Relaxed surfaces of In3Au3Pd2 (Pbam)

Miller indices refer to the conventional cell with roughly a = 5.8 Å, b = 11.4 Å, c = 4.4 Å. A slab's termination, or an adsorbate's site, needn't be the most stable one. Unless it was free, the lattice is the bulk crystal's, which may come from another functional.

A (041) slab (30 Au, 30 In and 20 Pd atoms), relaxed in r2SCAN+rVV10 with the first 16 atoms held:
80
Lattice="5.6728 0 0 0 21.0621 0 0 0 24.2744" pbc="T T F"
Pd 4.652 4.774 11.93
Pd 3.858 15.305 11.93
In 4.659 10.068 11.975
In 3.85 20.599 11.975
In 0 2.273 12.137
Au 2.836 2.273 12.137
Au 0.421 7.545 12.148
Au 3.257 7.531 12.127
Au 0 12.804 12.137
In 2.836 12.804 12.137
Au 2.416 18.076 12.148
Au 5.252 18.062 12.127
In 1.823 5.008 12.299
Pd 1.815 10.302 12.344
In 1.014 15.539 12.299
Pd 1.021 20.833 12.344
In 3.85 6.975 7.111
In 0.001 9.773 7.15
In 4.659 17.506 7.111
In 2.835 20.304 7.15
Au 2.864 9.678 7.215
Au 5.645 20.209 7.215
In 1.024 1.926 7.273
In 1.813 12.457 7.273
Pd 3.903 1.749 7.428
Au 2.424 4.385 7.398
Au 5.293 4.462 7.351
Pd 4.606 12.28 7.428
Au 0.413 14.916 7.398
Au 3.216 14.993 7.351
Pd 1.089 7.311 7.678
Pd 1.747 17.842 7.678
In 3.869 3.299 9.625
Pd 4.736 8.59 9.61
In 4.64 13.83 9.625
Pd 3.773 19.121 9.61
Au 5.262 0.722 9.718
Au 2.391 0.752 9.745
Au 2.818 6.019 9.744
In 5.646 6.031 9.738
Au 0.446 11.283 9.745
Au 3.248 11.254 9.718
Au 0.018 16.55 9.744
In 2.863 16.562 9.738
In 1.874 8.778 9.869
In 0.962 19.309 9.869
Pd 1.051 3.525 10.047
Pd 1.785 14.056 10.047
Pd 4.621 1.02 14.228
Pd 3.888 11.551 14.228
In 4.711 6.298 14.406
In 3.799 16.829 14.406
Au 3.282 3.794 14.529
In 2.81 9.045 14.537
Au 5.655 9.057 14.53
Au 5.227 14.325 14.529
In 0.026 19.576 14.537
Au 2.854 19.588 14.53
In 1.804 1.246 14.65
Au 0.411 3.823 14.557
In 1.033 11.777 14.65
Au 2.425 14.354 14.557
Pd 1.9 6.486 14.664
Pd 0.937 17.017 14.664
Pd 3.925 7.766 16.597
Pd 4.584 18.297 16.597
Pd 1.769 2.796 16.846
Pd 1.067 13.327 16.846
Au 0.379 0.084 16.924
Au 3.249 0.16 16.877
Au 2.457 10.615 16.924
Au 5.26 10.691 16.877
In 4.649 2.619 17.001
In 3.86 13.15 17.001
In 2.838 5.304 17.125
Au 0.028 5.399 17.059
In 5.672 15.835 17.125
Au 2.808 15.93 17.059
In 1.013 8.102 17.163
In 1.823 18.633 17.163

A (010) slab (12 Au, 12 In and 8 Pd atoms), relaxed in r2SCAN+rVV10 with the first 12 atoms held:
32
Lattice="7.2089 0 0 1.7192 7.0009 0 0 0 25.6101" pbc="T T F"
Au 0.331 0.26 11.601
Au 2.563 2.01 11.575
Au 4.795 3.76 11.601
Au 7.027 5.51 11.575
In 5.039 1.125 12.805
In 2.294 4.625 12.805
Pd 7.265 2.87 13.242
Pd 4.52 6.371 13.242
Au 0 0 14.406
In 2.232 1.75 14.406
Au 4.464 3.5 14.406
In 6.696 5.251 14.406
In 4.445 0.66 7.328
Pd 6.589 2.341 7.891
Pd 4.134 6.068 7.956
Au 2.104 1.825 8.579
In 4.312 3.505 8.634
Au 6.738 5.109 8.579
In 1.687 6.852 8.634
Pd 2.24 4.583 9.961
Pd 5.076 1.154 10.116
In 7.296 2.895 10.411
In 4.553 6.396 10.496
Pd 1.752 4.201 15.407
Pd 4.468 0.677 15.559
In 6.622 2.366 16.245
In 4.02 5.979 16.29
Au 1.966 1.61 17.228
Au 4.145 3.298 17.195
Au 6.497 5.026 17.228
Au 8.655 6.739 17.195
In 1.771 4.215 18.345

A (201) slab (30 Au, 30 In and 20 Pd atoms), relaxed in r2SCAN+rVV10 with the first 16 atoms held:
80
Lattice="10.5513 0 0 0 11.2701 0 0 0 24.6157" pbc="T T F"
Pd 3.249 6.799 11.973
In 8.52 7.236 11.967
Au 5.874 8.44 11.953
Au 0.598 8.465 11.953
In 3.244 9.67 11.967
Pd 8.524 10.106 11.973
Au 0.824 0 12.308
In 6.1 0 12.308
In 0.824 5.635 12.308
Au 6.1 5.635 12.308
Pd 3.675 1.164 12.643
In 8.955 1.6 12.649
In 3.68 4.035 12.649
Pd 8.951 4.471 12.643
Au 1.05 2.805 12.663
Au 6.326 2.83 12.663
In 5.376 7.225 7.09
In 0.1 9.68 7.09
In 3.03 0.091 7.285
In 8.306 5.544 7.285
Au 7.969 8.324 7.282
Au 2.694 8.581 7.282
Au 2.984 5.707 7.429
Au 8.259 11.198 7.429
Pd 0.194 6.841 7.468
Pd 5.47 10.064 7.468
In 5.902 1.579 7.581
In 0.626 4.056 7.581
Au 8.506 2.727 7.744
Au 3.23 2.908 7.744
Pd 0.645 1.284 7.947
Pd 5.921 4.351 7.947
In 1.738 7.23 9.619
Au 4.342 8.442 9.618
Au 9.617 8.464 9.618
In 7.014 9.675 9.619
Pd 7.009 6.691 9.662
Pd 1.733 10.214 9.662
Au 4.537 0.006 9.891
In 9.809 0.032 9.853
In 4.533 5.603 9.853
Au 9.812 5.629 9.891
In 2.185 1.642 10.205
Au 4.828 2.773 10.212
Au 10.104 2.862 10.212
In 7.461 3.993 10.205
Pd 7.419 1.199 10.34
Pd 2.143 4.436 10.34
Pd 10.056 6.835 14.275
Pd 4.781 10.071 14.275
In 4.739 7.277 14.41
Au 2.096 8.408 14.403
Au 7.372 8.497 14.403
In 10.014 9.628 14.41
Au 2.387 5.641 14.724
Au 7.663 11.264 14.724
In 7.666 5.667 14.762
In 2.391 11.238 14.762
Pd 10.466 1.056 14.954
In 5.186 1.595 14.997
Au 2.583 2.806 14.998
Au 7.858 2.829 14.998
In 10.461 4.04 14.997
Pd 5.191 4.579 14.954
Pd 6.279 6.919 16.669
Pd 1.003 9.986 16.669
Au 8.969 8.362 16.871
Au 3.694 8.543 16.871
In 1.022 7.214 17.034
In 6.298 9.691 17.034
Pd 6.73 1.206 17.148
Pd 1.454 4.429 17.148
Au 3.94 0.072 17.187
Au 9.216 5.563 17.187
Au 9.506 2.689 17.334
Au 4.23 2.946 17.334
In 3.894 5.726 17.331
In 9.169 11.179 17.331
In 1.548 1.59 17.526
In 6.824 4.045 17.526

A (031) slab (24 Au, 24 In and 16 Pd atoms), relaxed in r2SCAN+rVV10 with the first 24 atoms held:
64
Lattice="5.6728 0 0 0 17.4671 0 0 0 25.6082" pbc="T T F"
Au 3.257 12.48 10.748
Au 0.421 12.496 10.767
Pd 4.652 9.722 10.929
In 1.823 10.004 11.263
In 0 7.272 11.475
Au 2.836 7.272 11.475
In 3.85 4.54 11.687
Pd 1.021 4.821 12.021
Au 5.252 2.047 12.183
Au 2.416 2.063 12.202
Pd 3.858 16.756 12.364
In 1.014 17.038 12.698
Au 0 14.306 12.91
In 2.836 14.306 12.91
In 4.659 11.574 13.123
Pd 1.815 11.856 13.456
Au 0.421 9.098 13.637
Au 3.257 9.081 13.618
Pd 4.652 6.323 13.8
In 1.823 6.605 14.133
In 0 3.873 14.345
Au 2.836 3.873 14.345
In 3.85 1.141 14.558
Pd 1.021 1.423 14.891
In 4.556 0.566 7.167
In 2.719 3.471 7.162
Au 5.525 3.143 7.332
Pd 1.7 0.945 7.794
Au 0.333 15.652 7.895
Au 3.121 15.71 7.877
In 1.782 13.237 8.122
Pd 4.575 13.13 8.317
In 0.003 10.638 8.397
Au 2.864 10.562 8.507
In 3.87 7.909 8.732
Au 2.456 5.461 9.22
Au 5.334 5.487 9.152
Pd 1.091 8.281 9.236
Pd 3.807 2.725 9.659
In 1 2.992 9.85
In 2.859 0.221 10.036
Au 5.668 0.21 10.009
In 4.619 14.986 10.283
Pd 1.757 15.27 10.679
Pd 3.931 13.312 15.14
Au 2.484 16.197 15.062
Au 5.282 16.172 15.065
In 1.076 13.656 15.523
In 2.828 10.841 15.718
Au 0.012 10.889 15.756
Pd 1.741 8.412 16.29
Au 0.349 5.754 16.53
Au 3.221 5.787 16.481
Pd 4.558 2.926 16.571
In 4.601 8.181 16.808
In 1.793 3.335 17.099
Au 2.801 0.675 17.318
In 5.669 0.596 17.444
Pd 1.125 15.573 17.472
In 3.92 15.497 17.714
Au 2.564 13.034 17.888
Au 5.366 13.074 17.89
Pd 4.02 10.555 18.021
In 1.177 10.557 18.438
